Relaxed structures from a DFT study of O on Se's site next to P on Se's site in WSe2 (P63/mmc); 2H polytype, at the measured lattice

They can include metastable forms, forms that only their symmetry keeps from distorting, and reference structures, such as a clean host or a free molecule. Many lattices were held, and may come from another functional. Learned potentials proposed many of the starting structures, and made any amorphous part.

A supercell with the defect (1 O, 1 P, 78 Se and 40 W atoms, charge -1), relaxed in r2SCAN:
120
Lattice="6.564 -11.3692 0 3.282 0 12.96 -11.487 -8.5269 0" pbc="T T T"
Se -3.28 -18.949 1.569
Se -4.921 -16.104 1.569
Se -1.641 -16.105 1.569
Se -6.556 -13.26 1.57
Se -3.287 -13.26 1.569
Se -0.002 -13.262 1.569
Se 3.282 -13.263 1.571
Se -8.201 -10.423 1.57
Se -4.921 -10.431 1.57
Se -1.642 -10.425 1.569
Se 1.64 -10.423 1.57
Se 4.924 -10.422 1.57
Se -6.563 -7.581 1.569
Se -3.281 -7.582 1.57
Se 0 -7.58 1.57
Se 3.283 -7.58 1.569
Se -4.923 -4.738 1.57
Se -1.64 -4.739 1.57
Se 1.644 -4.738 1.571
Se 0 -1.897 1.57
W -4.921 -17.999 3.239
W -1.638 -18.001 3.238
W -6.562 -15.157 3.237
W -3.282 -15.155 3.238
W 0.001 -15.157 3.237
W -8.201 -12.316 3.24
W -4.918 -12.318 3.247
W -1.641 -12.317 3.242
W 1.64 -12.317 3.239
W 4.924 -12.316 3.241
W -9.844 -9.475 3.238
W -6.562 -9.475 3.239
W -3.281 -9.477 3.239
W -0.003 -9.476 3.239
W 3.283 -9.475 3.239
W -4.921 -6.632 3.239
W -1.64 -6.633 3.24
W 1.642 -6.632 3.24
W -3.283 -3.791 3.239
W 0.002 -3.791 3.239
Se -3.279 -18.948 4.908
Se -4.922 -16.105 4.908
Se -1.64 -16.104 4.908
Se -6.562 -13.265 4.912
Se -3.276 -13.264 4.916
Se -0.001 -13.263 4.912
Se 3.281 -13.264 4.909
Se -8.204 -10.421 4.909
Se -4.921 -10.419 4.913
Se -1.641 -10.424 4.913
Se 1.64 -10.422 4.909
Se 4.925 -10.421 4.909
Se -6.562 -7.579 4.908
Se -3.28 -7.58 4.908
Se 0 -7.581 4.909
Se 3.283 -7.578 4.908
Se -4.924 -4.737 4.908
Se -1.641 -4.738 4.909
Se 1.643 -4.737 4.91
Se 0.001 -1.894 4.909
Se -3.266 -15.119 8.049
Se -4.878 -12.33 8.05
P -1.632 -12.315 7.974
Se -1.629 -17.996 8.052
Se 3.286 -15.158 8.066
Se 0.006 -15.122 8.052
Se 1.612 -12.329 8.052
Se 4.914 -12.316 8.068
Se -6.553 -9.476 8.053
Se -3.246 -9.495 8.052
Se -0.022 -9.498 8.053
Se 3.286 -9.476 8.057
Se 6.576 -9.46 8.063
Se -4.908 -6.629 8.066
Se -1.636 -6.638 8.068
Se 1.638 -6.644 8.068
Se 4.935 -6.628 8.064
Se 0.009 -3.793 8.07
Se 3.302 -3.797 8.066
Se 1.645 -0.947 8.064
W -1.631 -16.091 9.712
W 1.642 -16.093 9.731
W 3.265 -13.265 9.732
W -3.146 -13.19 9.669
W -0.118 -13.191 9.67
W -1.635 -10.566 9.671
W -4.902 -10.429 9.712
W 1.636 -10.429 9.716
W 4.928 -10.414 9.729
W 8.218 -10.413 9.726
W -6.555 -7.578 9.724
W -3.267 -7.595 9.732
W -0.007 -7.6 9.733
W 3.29 -7.583 9.729
W 6.584 -7.556 9.728
W -1.637 -4.741 9.737
W 1.654 -4.744 9.734
W 4.957 -4.738 9.73
W 0 -1.892 9.733
W 3.296 -1.896 9.727
O -1.633 -12.316 10.787
Se -1.629 -17.982 11.388
Se 3.277 -15.153 11.4
Se -3.232 -15.09 11.376
Se -0.029 -15.095 11.376
Se -4.835 -12.316 11.376
Se 1.57 -12.317 11.377
Se 4.913 -12.311 11.396
Se -6.538 -9.479 11.387
Se -3.237 -9.538 11.377
Se -0.033 -9.543 11.378
Se 3.274 -9.481 11.393
Se 6.579 -9.456 11.392
Se -4.917 -6.633 11.393
Se -1.638 -6.646 11.402
Se 1.643 -6.649 11.397
Se 4.941 -6.628 11.397
Se 0.01 -3.79 11.4
Se 3.31 -3.792 11.395
Se 1.652 -0.943 11.393
